Relaxed structures from a DFT study of an O vacancy holding one H in amorphous In-Zn oxide (In:Zn = 1:2)

They can include metastable forms and reference structures, such as a clean host or a free molecule. Learned potentials proposed many of the starting structures, and made any amorphous part.

A periodic cell (HIn24O83Zn48, charge +1), relaxed in r2SCAN:
156
Lattice="12.4829 0 0 0 12.4829 0 0 0 12.4829" pbc="T T T"
In 4.843 7.957 0.271
O 11.996 11.999 0.453
O 11.719 3.035 0.635
O 8.147 3.616 0.585
O 2.3 4.511 0.61
O 12.308 8.551 0.602
In 8.293 9.021 0.692
H 10.425 0.354 0.789
O 9.556 0.816 0.888
Zn 0.076 1.339 0.93
O 2.061 1.56 0.917
O 8.798 6.892 0.865
Zn 5.597 11.489 0.88
O 5.69 6.021 1.048
O 2.839 7.699 0.952
O 2.159 10.795 1.038
O 7.513 11.197 0.971
O 4.961 2.736 1.143
Zn 9.822 2.814 1.246
O 11.345 5.832 1.243
Zn 4.223 4.561 1.387
In 0.452 4.592 1.64
O 5.113 9.668 1.688
Zn 6.781 2.986 1.927
Zn 3.622 1.663 2.177
Zn 12.317 7.796 2.328
In 0.449 11.328 2.261
O 4.599 12.44 2.437
In 9.571 5.973 2.608
In 3.488 10.608 2.738
In 8.493 11.949 2.745
Zn 2.776 7.229 2.836
O 8.493 9.319 2.779
O 12.22 0.756 2.854
O 9.733 3.853 2.924
O 7.454 1.423 3.015
O 1.025 6.348 2.97
O 3.754 5.529 3.091
Zn 5.78 6.025 3.072
Zn 6.497 9.452 3.118
O 12.197 9.681 3.32
O 6.295 4.2 3.387
O 0.535 3.71 3.506
O 10.877 7.318 3.596
Zn 1.031 1.8 3.758
O 2.91 2.392 3.847
O 1.902 11.491 3.772
Zn 5.829 0.571 3.866
O 5.766 7.806 3.892
O 2.94 8.866 3.906
Zn 10.698 0.134 4.024
In 10.21 9.277 3.967
O 6.724 11.235 3.98
Zn 8.654 2.559 4.071
Zn 11.214 3.576 4.202
O 8.425 6.191 4.332
In 2.518 4.471 4.373
Zn 12.364 6.203 4.572
Zn 1.174 9.393 4.706
O 10.414 1.93 4.827
Zn 7.129 7.287 5.188
Zn 4.382 8.413 5.214
In 5.935 3.736 5.359
O 5.359 1.615 5.456
O 10.957 5.004 5.54
Zn 1.297 12.12 5.504
O 11.652 12.043 5.641
O 0.473 7.789 5.663
O 1.023 1.598 5.761
O 7.947 3.125 5.804
Zn 6.811 10.73 5.804
O 1.279 5.172 5.896
In 3.158 1.893 5.999
O 3.891 3.933 6.019
O 10.365 9.352 6.043
In 8.861 5.158 6.135
O 6.663 5.616 6.281
O 3.833 6.972 6.346
O 7.202 8.905 6.266
O 1.173 10.383 6.436
O 3.322 12.339 6.406
O 4.776 9.891 6.508
In 11.513 1.44 6.611
Zn 11.302 7.587 6.582
Zn 5.184 0.162 6.886
Zn 7.986 1.464 6.876
Zn 11.683 10.586 6.868
Zn 12.224 4.724 7.006
In 1.876 6.907 7.007
O 7.085 12.188 7.054
O 9.623 6.96 7.237
Zn 8.867 8.767 7.163
Zn 5.292 6.303 7.407
In 2.996 10.438 7.412
O 9.755 1.229 7.671
O 11.8 3.164 7.946
Zn 3.345 4.247 7.916
Zn 6.049 9.383 7.986
O 2.665 2.413 8.128
O 8.873 4.66 8.249
O 12.326 6.557 8.183
O 2.168 8.556 8.452
O 5.253 4.548 8.636
O 5.092 0.928 8.72
Zn 9.494 2.936 8.658
O 12.155 0.52 8.819
O 7.537 2.07 8.796
Zn 5.742 2.704 8.835
O 2.495 5.738 8.758
O 5.503 7.651 8.846
O 11.618 10.192 8.768
O 8.234 9.089 8.939
In 0.833 2.258 9.11
Zn 7.191 4.957 9.22
In 9.901 6.309 9.231
O 2.86 11.394 9.24
O 5.914 10.665 9.441
In 6.981 12.465 9.364
Zn 10.301 0.665 9.502
In 0.272 8.437 9.487
Zn 3.392 1.005 9.556
In 3.557 7.498 9.694
Zn 0.71 5.412 9.768
In 0.836 11.591 9.803
In 9.79 9.933 9.956
Zn 7.041 8.051 10.103
O 8.984 11.906 10.133
O 8.051 6.366 10.334
O 10.769 8.012 10.264
O 9.902 2.395 10.534
Zn 4.333 10.738 10.516
O 0.816 3.635 10.64
O 11.103 5.326 10.634
O 1.748 0.844 10.711
Zn 4.706 4.482 10.712
O 3.961 2.69 10.856
O 6.65 4.12 10.938
O 0.982 6.951 10.997
O 0.663 9.94 10.998
O 3.68 9.026 11.2
Zn 8.003 2.637 11.256
Zn 11.329 3.516 11.251
O 4.095 6.204 11.255
O 6.974 0.967 11.389
Zn 2.254 2.869 11.868
O 4.434 12.174 11.932
Zn 5.207 1.614 11.957
In 11.42 6.944 11.999
O 6.723 8.391 11.965
O 9.727 10.034 12.06
Zn 8.453 12.229 12.061
Zn 2.351 6.234 12.209
In 7.457 5.598 12.326
Zn 1.92 9.16 12.38
Zn 11.632 10.213 12.353
Zn 2.546 12.407 12.42

A periodic cell (HIn24O83Zn48, charge +1), relaxed in HSE06:
156
Lattice="12.4829 0 0 0 12.4829 0 0 0 12.4829" pbc="T T T"
In 4.844 7.968 0.259
O 11.989 11.988 0.475
O 11.721 3.045 0.629
O 8.13 3.611 0.595
O 2.268 4.519 0.603
O 12.355 8.55 0.574
In 8.293 9.007 0.702
H 10.422 0.363 0.787
O 9.563 0.832 0.873
Zn 0.07 1.341 0.94
O 2.056 1.556 0.907
O 8.679 6.871 0.947
O 2.86 7.704 0.938
Zn 5.596 11.474 0.899
O 5.653 6.015 1.032
O 2.15 10.798 1.044
O 7.523 11.199 0.988
O 4.948 2.729 1.155
Zn 9.822 2.83 1.243
O 11.322 5.85 1.194
Zn 4.194 4.552 1.384
In 0.426 4.615 1.633
O 5.103 9.663 1.7
Zn 6.763 2.986 1.95
Zn 3.607 1.649 2.178
Zn 12.289 7.81 2.303
In 0.444 11.33 2.266
O 4.582 12.424 2.458
In 9.549 5.979 2.623
In 3.473 10.596 2.731
Zn 2.76 7.225 2.816
O 8.5 9.308 2.779
In 8.489 11.949 2.759
O 12.238 0.753 2.86
O 9.732 3.873 2.922
O 1.003 6.367 2.924
O 7.456 1.428 3.032
O 3.728 5.52 3.088
Zn 5.746 6.03 3.054
Zn 6.5 9.447 3.118
O 12.161 9.692 3.304
O 6.292 4.218 3.404
O 0.526 3.741 3.495
O 10.871 7.313 3.569
Zn 1.008 1.837 3.773
O 2.901 2.396 3.849
O 1.882 11.438 3.782
Zn 5.833 0.56 3.872
O 5.773 7.801 3.901
O 2.94 8.859 3.892
Zn 10.705 0.154 4.031
In 10.201 9.252 3.967
O 6.734 11.229 3.986
Zn 8.663 2.568 4.081
Zn 11.204 3.612 4.21
In 2.531 4.458 4.377
O 8.46 6.206 4.38
Zn 12.389 6.219 4.553
Zn 1.17 9.404 4.69
O 10.432 1.955 4.833
Zn 7.119 7.274 5.199
Zn 4.372 8.411 5.208
In 5.947 3.734 5.364
O 5.361 1.619 5.46
Zn 1.285 12.12 5.501
O 10.96 5.035 5.55
O 0.478 7.794 5.652
O 11.64 12.062 5.662
O 1.031 1.592 5.76
O 7.951 3.132 5.814
Zn 6.843 10.729 5.807
O 1.299 5.186 5.867
In 3.162 1.884 5.987
O 3.9 3.915 6.008
O 10.357 9.333 6.031
In 8.865 5.166 6.162
O 6.662 5.606 6.293
O 3.828 6.973 6.346
O 7.199 8.904 6.285
O 1.168 10.386 6.436
O 3.328 12.345 6.407
O 4.754 9.888 6.51
In 11.515 1.455 6.611
Zn 11.309 7.576 6.591
Zn 5.189 0.177 6.903
Zn 7.994 1.459 6.884
Zn 11.67 10.58 6.857
Zn 12.244 4.735 6.987
In 1.88 6.913 6.997
O 7.09 12.185 7.058
Zn 8.865 8.746 7.174
O 9.639 6.95 7.277
Zn 5.279 6.295 7.406
In 2.986 10.448 7.396
O 9.769 1.257 7.679
O 11.859 3.159 7.914
Zn 3.353 4.231 7.906
Zn 6.021 9.37 7.976
O 2.671 2.398 8.119
O 12.377 6.576 8.155
O 8.861 4.674 8.269
O 2.175 8.555 8.445
O 5.259 4.529 8.636
O 5.106 0.909 8.745
Zn 9.45 2.939 8.676
O 2.515 5.738 8.736
O 12.162 0.518 8.842
O 7.538 2.048 8.8
O 11.606 10.178 8.761
Zn 5.749 2.687 8.883
O 5.5 7.642 8.852
O 8.274 9.056 8.967
In 0.846 2.247 9.096
Zn 7.179 4.974 9.237
O 2.858 11.383 9.224
In 9.868 6.324 9.268
O 5.935 10.656 9.435
In 6.993 12.45 9.367
Zn 10.297 0.673 9.507
Zn 3.393 1.002 9.547
In 0.284 8.448 9.462
Zn 0.73 5.414 9.739
In 3.554 7.503 9.684
In 0.85 11.595 9.793
In 9.805 9.922 9.967
Zn 7.036 8.065 10.12
O 8.995 11.893 10.147
O 10.803 8.003 10.26
O 8.037 6.366 10.377
O 9.902 2.408 10.536
Zn 4.345 10.739 10.504
O 0.82 3.625 10.611
O 11.129 5.337 10.6
O 1.757 0.833 10.699
Zn 4.705 4.49 10.697
O 3.963 2.695 10.857
O 6.647 4.113 10.941
O 1.016 6.955 10.965
O 0.661 9.951 10.972
Zn 11.342 3.527 11.236
O 4.097 6.213 11.231
O 3.684 9.024 11.188
Zn 8.003 2.631 11.274
O 6.971 0.963 11.381
Zn 2.247 2.871 11.861
O 4.439 12.163 11.941
Zn 5.198 1.608 11.96
In 11.511 6.941 11.957
O 6.711 8.437 11.978
O 9.737 9.972 12.062
Zn 8.441 12.241 12.073
Zn 2.375 6.24 12.203
Zn 11.638 10.208 12.349
In 7.432 5.571 12.351
Zn 1.924 9.168 12.37
Zn 2.549 12.404 12.418

A periodic cell (HIn24O83Zn48, charge +1), relaxed in r2SCAN:
156
Lattice="12.4829 0 0 0 12.4829 0 0 0 12.4829" pbc="T T T"
Zn 2.638 0.088 0.114
O 12.305 11.917 0.066
In 4.856 7.926 0.28
O 11.639 2.974 0.616
O 8.106 3.764 0.61
O 2.298 4.526 0.593
In 8.355 9.069 0.658
Zn 11.553 1.042 0.806
O 8.92 6.939 0.82
O 11.563 8.515 0.813
O 9.544 0.962 0.856
Zn 5.683 11.512 0.89
O 2.807 7.744 0.954
O 2.277 10.813 1.031
O 7.596 11.192 0.999
O 5.03 2.8 1.142
O 5.699 6.049 1.088
O 2.15 1.621 1.156
Zn 9.749 2.984 1.255
O 11.372 5.747 1.349
Zn 4.186 4.579 1.376
In 0.449 4.442 1.59
O 5.082 9.685 1.651
Zn 6.794 3.094 1.96
In 0.557 11.368 2.133
Zn 3.798 1.701 2.239
Zn 12.354 7.679 2.282
In 8.675 12.317 2.495
O 4.748 12.438 2.481
O 12.102 0.648 2.712
In 9.617 6.024 2.664
In 3.507 10.711 2.782
Zn 2.783 7.263 2.855
O 8.587 9.189 2.86
O 7.467 1.503 3.044
O 9.733 3.904 2.982
O 1.057 6.335 3.012
O 3.733 5.54 3.092
Zn 5.732 6.007 3.121
Zn 6.189 9.454 3.213
H 8.218 10.048 3.156
O 12.413 9.708 3.278
Zn 1.192 1.656 3.399
O 0.585 3.6 3.459
O 6.293 4.214 3.465
O 1.978 11.867 3.634
O 10.93 7.358 3.677
Zn 5.949 0.525 3.927
O 3.001 2.41 3.871
O 2.967 8.952 3.919
O 6.876 11.122 3.94
O 5.677 7.787 3.962
In 10.458 9.365 3.992
Zn 10.749 0.065 4.059
Zn 8.67 2.64 4.112
Zn 11.285 3.519 4.173
O 8.411 6.224 4.332
In 2.5 4.44 4.37
Zn 12.378 6.177 4.602
O 10.411 1.889 4.772
Zn 1.206 9.296 4.756
Zn 7.102 7.287 5.205
Zn 4.323 8.463 5.342
In 5.909 3.699 5.416
Zn 1.296 12.101 5.448
O 5.379 1.558 5.483
O 10.957 4.945 5.528
O 0.999 1.578 5.612
O 0.472 7.758 5.728
O 11.644 12.018 5.69
O 7.94 3.129 5.835
Zn 7.039 10.779 5.795
O 1.267 5.15 5.906
In 3.103 1.872 5.994
O 3.874 3.907 6.06
In 8.857 5.157 6.12
O 10.39 9.382 6.074
O 6.657 5.616 6.292
O 7.15 8.93 6.251
O 3.795 6.951 6.383
O 1.177 10.377 6.388
In 11.545 1.482 6.546
O 3.267 12.34 6.491
Zn 11.287 7.596 6.606
O 4.641 9.9 6.649
Zn 5.152 0.102 6.905
Zn 7.999 1.453 6.881
Zn 12.204 4.706 7.026
Zn 11.726 10.603 6.974
In 1.851 6.866 7.076
Zn 8.838 8.758 7.12
O 7.087 12.188 7.056
O 9.602 6.963 7.207
Zn 5.28 6.29 7.419
O 9.799 1.246 7.643
In 2.873 10.488 7.574
O 11.837 3.117 7.943
Zn 3.316 4.226 7.955
Zn 6.015 9.437 7.996
O 2.627 2.397 8.144
O 8.869 4.658 8.234
O 12.257 6.482 8.243
O 2.1 8.529 8.524
O 5.074 0.915 8.737
Zn 9.446 2.922 8.664
O 5.23 4.555 8.652
O 7.51 2.075 8.761
O 2.47 5.725 8.82
O 5.5 7.661 8.842
O 11.611 10.137 8.832
Zn 5.709 2.704 8.852
O 8.18 9.119 8.884
O 12.192 0.461 9.066
In 0.822 2.239 9.171
Zn 7.185 4.952 9.214
In 9.895 6.303 9.205
In 6.972 0.013 9.395
O 2.752 11.42 9.422
Zn 10.315 0.669 9.482
O 5.92 10.69 9.487
Zn 3.382 1.027 9.589
In 0.212 8.392 9.595
In 3.576 7.5 9.688
Zn 0.667 5.41 9.848
In 9.752 9.947 9.893
O 8.965 11.93 10.046
Zn 7.031 8.079 10.086
O 8.026 6.391 10.299
O 10.665 8.007 10.292
In 0.793 11.681 10.317
O 9.851 2.385 10.53
Zn 4.346 10.824 10.555
O 0.76 3.643 10.679
Zn 4.693 4.508 10.743
O 10.926 5.296 10.713
O 1.841 0.986 10.861
O 3.971 2.724 10.89
O 6.647 4.149 10.942
O 0.805 6.909 11.125
O 0.685 9.779 11.137
Zn 11.286 3.489 11.243
O 3.793 9.039 11.186
Zn 7.999 2.675 11.321
O 4.063 6.233 11.294
O 7.011 0.98 11.419
Zn 5.246 1.664 11.959
Zn 2.216 2.799 11.959
O 6.778 8.304 12.001
O 9.65 10.215 11.989
O 4.48 12.215 11.997
Zn 8.6 12.248 12.018
In 11.092 6.873 12.098
Zn 2.272 6.268 12.22
In 7.441 5.699 12.3
Zn 2.152 9.257 12.316
Zn 11.563 10.142 12.382

A periodic cell (HIn24O83Zn48, charge +1), relaxed in HSE06:
156
Lattice="12.4829 0 0 0 12.4829 0 0 0 12.4829" pbc="T T T"
Zn 2.565 12.472 0.05
O 12.249 11.896 0.224
In 4.811 7.95 0.254
O 11.63 3.023 0.627
O 8.075 3.766 0.624
O 2.237 4.506 0.613
O 12.361 8.502 0.596
In 8.244 9.078 0.706
O 9.533 1.014 0.872
Zn 11.553 1.076 0.867
Zn 5.657 11.496 0.896
O 8.636 6.981 1.036
O 2.84 7.678 0.957
O 2.228 10.757 1.034
O 7.603 11.224 0.988
O 2.151 1.556 1.07
O 5.622 6.041 1.064
O 4.995 2.776 1.167
O 11.314 5.84 1.234
Zn 9.739 3.029 1.257
Zn 4.141 4.549 1.383
In 0.387 4.523 1.617
O 5.084 9.675 1.665
Zn 6.755 3.083 1.979
Zn 3.724 1.64 2.214
In 0.534 11.39 2.165
Zn 12.333 7.742 2.298
In 8.693 12.348 2.497
O 4.711 12.404 2.491
In 9.54 6.047 2.676
In 3.476 10.663 2.74
O 12.115 0.69 2.774
Zn 2.749 7.22 2.84
O 8.576 9.287 2.915
O 9.726 3.955 2.986
O 1.011 6.314 2.972
O 7.464 1.516 3.059
O 3.712 5.506 3.102
Zn 5.695 6.016 3.084
Zn 6.186 9.451 3.224
H 8.193 10.127 3.244
O 12.291 9.746 3.282
Zn 1.098 1.729 3.504
O 0.538 3.658 3.468
O 6.341 4.257 3.48
O 10.908 7.367 3.584
O 1.95 11.717 3.676
Zn 5.942 0.505 3.913
O 2.945 2.392 3.853
O 2.937 8.912 3.891
O 5.703 7.774 3.966
In 10.399 9.315 4.047
O 6.841 11.11 3.977
Zn 10.728 0.133 4.085
Zn 8.66 2.667 4.129
Zn 11.246 3.584 4.218
In 2.495 4.42 4.368
O 8.494 6.289 4.448
Zn 12.378 6.197 4.584
Zn 1.177 9.345 4.716
O 10.41 1.953 4.83
Zn 7.089 7.28 5.24
Zn 4.302 8.427 5.289
In 5.927 3.716 5.411
O 5.391 1.579 5.464
Zn 1.27 12.117 5.452
O 1.002 1.583 5.639
O 10.957 5.015 5.563
O 0.461 7.776 5.678
O 11.617 12.054 5.706
Zn 6.984 10.751 5.827
O 7.944 3.149 5.867
O 1.283 5.165 5.871
In 3.119 1.861 5.965
O 3.885 3.883 6.022
O 10.374 9.35 6.092
In 8.858 5.182 6.194
O 6.655 5.61 6.321
O 3.805 6.927 6.346
O 7.169 8.916 6.325
O 1.163 10.392 6.386
O 3.311 12.345 6.445
In 11.541 1.493 6.585
O 4.664 9.88 6.572
Zn 11.31 7.575 6.651
Zn 5.179 0.167 6.917
Zn 8.01 1.449 6.897
Zn 11.692 10.611 6.939
Zn 12.236 4.724 7.008
In 1.869 6.878 7.019
O 7.097 12.181 7.075
Zn 8.848 8.737 7.196
O 9.634 6.954 7.312
Zn 5.258 6.282 7.426
In 2.915 10.486 7.472
O 9.801 1.277 7.679
O 11.897 3.136 7.925
Zn 3.341 4.198 7.917
Zn 5.962 9.395 7.982
O 2.65 2.373 8.118
O 12.373 6.553 8.171
O 8.842 4.683 8.303
O 2.154 8.542 8.443
O 5.244 4.519 8.644
Zn 9.397 2.933 8.703
O 2.512 5.715 8.75
O 5.107 0.901 8.761
O 7.53 2.026 8.794
O 11.573 10.138 8.791
Zn 5.75 2.684 8.9
O 5.477 7.646 8.857
O 12.179 0.485 8.972
O 8.268 9.069 8.985
In 0.851 2.231 9.143
Zn 7.153 4.999 9.259
In 9.843 6.328 9.306
O 2.811 11.405 9.309
In 6.981 12.45 9.407
Zn 10.301 0.675 9.503
In 0.268 8.434 9.466
O 5.926 10.651 9.475
Zn 3.4 1.019 9.574
In 3.534 7.495 9.691
Zn 0.733 5.382 9.758
In 9.8 9.918 9.988
Zn 7.003 8.108 10.114
In 0.843 11.651 10.068
O 8.998 11.898 10.153
O 10.791 7.989 10.298
O 8.008 6.405 10.399
Zn 4.326 10.758 10.544
O 9.859 2.406 10.553
O 0.797 3.617 10.65
O 11.096 5.324 10.622
Zn 4.679 4.477 10.719
O 1.808 0.909 10.781
O 3.945 2.699 10.889
O 6.632 4.145 10.954
O 1.008 6.926 10.969
O 0.676 9.861 10.982
Zn 11.321 3.508 11.232
O 4.085 6.211 11.246
O 3.684 9.013 11.191
Zn 7.98 2.687 11.333
O 6.977 0.994 11.407
Zn 5.19 1.628 11.978
Zn 2.188 2.769 11.962
In 11.518 6.906 11.971
O 6.692 8.42 11.993
O 4.457 12.174 11.979
O 9.736 9.968 12.088
Zn 8.543 12.352 12.054
Zn 2.353 6.215 12.213
In 7.391 5.68 12.364
Zn 1.939 9.143 12.376
Zn 11.628 10.126 12.365

A periodic cell (HIn24O83Zn48, charge +1), relaxed in r2SCAN:
156
Lattice="12.4829 0 0 0 12.4829 0 0 0 12.4829" pbc="T T T"
Zn 2.655 0.079 0.117
O 12.349 11.905 0.071
In 4.911 7.936 0.278
O 11.68 3.012 0.622
O 8.114 3.706 0.58
O 2.313 4.535 0.604
In 8.451 9.046 0.647
O 9.622 0.989 0.763
Zn 11.638 1.071 0.767
O 8.937 6.858 0.77
O 2.864 7.765 0.944
O 11.36 8.547 0.866
Zn 5.713 11.509 0.899
O 2.331 10.793 1.028
O 7.621 11.26 0.954
O 5.046 2.777 1.143
O 5.737 6.022 1.07
O 2.151 1.607 1.171
Zn 9.793 3.025 1.237
Zn 4.214 4.569 1.366
O 11.363 5.797 1.416
In 0.465 4.516 1.596
O 5.177 9.675 1.7
Zn 6.817 3.067 1.948
In 0.613 11.368 2.125
Zn 3.811 1.674 2.232
Zn 12.245 7.758 2.344
In 8.803 12.331 2.343
O 4.784 12.427 2.503
O 12.142 0.658 2.689
In 9.593 6.082 2.689
O 8.46 9.122 2.741
Zn 2.797 7.266 2.827
In 3.575 10.654 2.786
O 1.032 6.428 2.946
O 7.53 1.452 3.018
O 9.729 3.93 2.97
O 3.74 5.543 3.083
Zn 5.768 5.991 3.107
Zn 6.544 9.289 3.057
O 12.329 9.753 3.259
Zn 1.202 1.701 3.367
O 0.615 3.665 3.469
O 6.274 4.174 3.453
O 2.034 11.823 3.621
O 10.831 7.469 3.79
In 10.237 9.556 3.775
Zn 5.948 0.63 3.905
O 3.019 2.398 3.868
O 5.693 7.769 3.943
O 2.936 8.929 3.916
Zn 10.796 0.093 4.032
Zn 8.692 2.639 4.086
Zn 11.29 3.548 4.147
O 6.697 11.1 4.155
H 7.666 11.139 4.207
O 8.36 6.179 4.339
In 2.588 4.425 4.403
Zn 0.08 6.058 4.583
O 10.446 1.903 4.739
Zn 1.14 9.247 4.723
Zn 7.072 7.259 5.244
Zn 4.303 8.373 5.28
In 5.935 3.707 5.43
Zn 1.28 12.066 5.393
O 5.398 1.601 5.476
O 10.991 4.996 5.492
O 1.008 1.547 5.572
O 0.422 7.712 5.717
O 11.659 12.003 5.656
O 7.971 3.11 5.814
O 1.307 5.108 5.93
Zn 10.975 7.567 5.883
O 10.262 9.476 5.889
In 3.072 1.865 5.997
Zn 6.41 10.644 6.046
O 3.895 3.884 6.082
In 8.859 5.14 6.118
O 6.648 5.581 6.331
O 7.095 8.858 6.315
O 3.749 6.932 6.397
O 1.191 10.353 6.35
In 11.566 1.464 6.52
O 3.324 12.339 6.495
O 4.647 9.816 6.642
Zn 8.012 1.41 6.848
Zn 11.697 10.506 6.876
Zn 5.152 0.294 6.98
Zn 12.171 4.751 7.056
In 1.787 6.87 7.105
O 9.627 6.989 7.119
Zn 8.84 8.804 7.081
O 7.029 12.181 7.058
Zn 5.236 6.265 7.423
In 2.879 10.498 7.55
O 9.814 1.219 7.597
O 11.839 3.098 7.902
Zn 3.324 4.216 7.974
O 2.611 2.393 8.144
Zn 6.035 9.315 8.118
O 8.93 4.664 8.209
O 12.275 6.345 8.356
O 2.094 8.53 8.53
Zn 9.479 2.909 8.623
O 7.556 2.065 8.716
O 5.231 4.568 8.665
O 5.086 0.99 8.815
O 2.503 5.733 8.835
O 11.607 10.102 8.761
O 5.516 7.583 8.895
O 8.18 9.094 8.874
Zn 5.799 2.754 8.954
O 12.21 0.446 9.064
In 10.012 6.309 9.124
In 0.802 2.24 9.168
Zn 7.228 4.985 9.172
In 6.981 0.001 9.353
Zn 10.329 0.65 9.437
O 5.884 10.707 9.445
O 2.759 11.42 9.405
Zn 3.379 1.07 9.618
In 0.195 8.371 9.576
In 3.572 7.493 9.7
In 9.769 9.939 9.847
Zn 0.714 5.401 9.892
O 8.968 11.918 9.974
Zn 7.106 8.018 10.117
O 8.097 6.357 10.278
O 10.672 8.005 10.291
In 0.815 11.669 10.311
O 9.891 2.368 10.49
Zn 4.346 10.842 10.556
O 0.768 3.63 10.687
Zn 4.704 4.525 10.741
O 10.863 5.288 10.762
O 1.848 0.978 10.876
O 3.966 2.747 10.925
O 6.673 4.106 10.879
O 0.676 9.762 11.134
Zn 11.289 3.494 11.238
O 0.798 6.913 11.172
O 3.823 9.045 11.177
Zn 8.05 2.645 11.286
O 4.082 6.239 11.314
O 7.025 0.978 11.369
Zn 5.268 1.659 11.945
O 9.659 10.26 11.935
Zn 8.612 12.235 11.941
Zn 2.214 2.803 11.98
O 6.827 8.331 12.001
O 4.5 12.216 12.008
In 11.034 6.861 12.12
Zn 2.295 6.285 12.235
In 7.477 5.639 12.267
Zn 2.182 9.259 12.29
Zn 11.568 10.139 12.374

A periodic cell (HIn24O83Zn48, charge +1), relaxed in HSE06:
156
Lattice="12.4829 0 0 0 12.4829 0 0 0 12.4829" pbc="T T T"
Zn 2.57 0.029 0.039
O 12.322 11.886 0.228
In 4.913 7.942 0.261
O 11.674 3.022 0.632
O 8.1 3.712 0.588
O 2.284 4.548 0.61
In 8.445 9.049 0.647
O 9.611 1.001 0.782
Zn 11.635 1.081 0.832
O 8.918 6.861 0.789
O 11.409 8.527 0.816
O 2.885 7.778 0.928
Zn 5.69 11.503 0.897
O 2.317 10.789 1.048
O 7.614 11.277 0.96
O 2.156 1.596 1.069
O 5.729 6.027 1.052
O 5.022 2.766 1.152
Zn 9.785 3.038 1.248
Zn 4.191 4.555 1.373
O 11.338 5.783 1.411
In 0.448 4.526 1.603
O 5.17 9.67 1.702
Zn 6.79 3.065 1.957
Zn 3.739 1.641 2.203
In 0.609 11.395 2.171
Zn 12.22 7.781 2.344
In 8.797 12.339 2.342
O 4.757 12.42 2.505
In 9.59 6.084 2.695
O 8.469 9.154 2.728
O 12.158 0.696 2.76
Zn 2.784 7.27 2.801
In 3.563 10.642 2.772
O 1.018 6.454 2.912
O 7.528 1.457 3.03
O 9.714 3.938 2.982
Zn 6.545 9.298 3.05
O 3.724 5.542 3.083
Zn 5.75 5.998 3.085
O 12.293 9.775 3.27
Zn 1.123 1.763 3.505
O 0.59 3.731 3.495
O 6.266 4.189 3.459
O 2.034 11.762 3.654
O 10.811 7.484 3.772
In 10.224 9.554 3.792
Zn 5.934 0.629 3.891
O 2.98 2.4 3.86
O 5.717 7.767 3.942
O 2.939 8.92 3.907
Zn 10.794 0.123 4.073
Zn 8.694 2.634 4.102
Zn 11.257 3.586 4.179
O 6.699 11.102 4.15
H 7.663 11.163 4.162
In 2.611 4.423 4.411
O 8.392 6.185 4.364
Zn 0.136 6.054 4.574
Zn 1.135 9.243 4.71
O 10.453 1.932 4.789
Zn 7.08 7.256 5.247
Zn 4.307 8.357 5.259
In 5.945 3.711 5.425
Zn 1.275 12.064 5.41
O 5.395 1.611 5.469
O 10.996 5.048 5.507
O 1.018 1.547 5.606
O 0.426 7.7 5.713
O 11.659 12.018 5.697
O 7.966 3.127 5.823
O 1.339 5.114 5.926
Zn 10.965 7.525 5.853
O 10.28 9.461 5.896
In 3.09 1.858 5.985
Zn 6.464 10.641 6.035
O 3.908 3.873 6.066
In 8.853 5.148 6.138
O 6.644 5.582 6.328
O 7.124 8.856 6.332
O 3.745 6.949 6.414
O 1.2 10.34 6.352
O 3.345 12.342 6.475
In 11.567 1.462 6.564
O 4.683 9.813 6.609
Zn 8.008 1.42 6.86
Zn 11.707 10.487 6.878
Zn 5.166 0.312 6.987
Zn 12.185 4.764 7.051
In 1.787 6.872 7.111
O 9.64 6.979 7.141
Zn 8.862 8.787 7.101
O 7.035 12.185 7.057
Zn 5.23 6.258 7.424
In 2.922 10.475 7.475
O 9.804 1.26 7.611
O 11.891 3.104 7.887
Zn 3.332 4.202 7.963
O 2.623 2.379 8.129
Zn 6.042 9.297 8.103
O 8.92 4.681 8.223
O 12.292 6.342 8.363
O 2.092 8.509 8.535
O 7.541 2.056 8.729
Zn 9.427 2.921 8.65
O 5.238 4.552 8.663
O 5.097 0.964 8.831
O 2.519 5.726 8.823
O 11.664 10.14 8.803
O 5.521 7.578 8.902
O 8.229 9.087 8.9
O 12.199 0.462 8.961
Zn 5.789 2.735 9.022
In 10.015 6.31 9.138
In 0.82 2.227 9.154
Zn 7.219 5.001 9.191
O 2.795 11.362 9.32
Zn 10.324 0.672 9.434
O 5.92 10.693 9.432
In 6.996 12.474 9.355
Zn 3.376 1.051 9.597
In 0.216 8.35 9.604
In 3.577 7.489 9.692
Zn 0.736 5.393 9.887
In 9.797 9.942 9.867
O 8.986 11.915 9.986
Zn 7.121 8.028 10.128
In 0.823 11.584 10.059
O 8.098 6.357 10.31
O 10.695 8.004 10.276
O 9.89 2.375 10.498
Zn 4.37 10.828 10.527
O 0.773 3.605 10.671
Zn 4.699 4.528 10.731
O 1.799 0.88 10.777
O 10.865 5.297 10.767
O 3.956 2.737 10.904
O 6.666 4.105 10.884
O 0.691 9.807 11.11
Zn 11.298 3.499 11.242
O 0.812 6.907 11.162
O 3.827 9.038 11.161
Zn 8.039 2.637 11.309
O 4.075 6.242 11.3
O 7.011 0.973 11.363
O 9.659 10.238 11.941
Zn 5.231 1.632 11.955
Zn 2.21 2.808 11.964
O 6.821 8.361 12.01
O 4.471 12.197 11.99
Zn 8.604 12.239 11.951
In 11.033 6.856 12.121
Zn 2.304 6.297 12.241
In 7.476 5.63 12.28
Zn 2.195 9.291 12.282
Zn 11.581 10.157 12.376
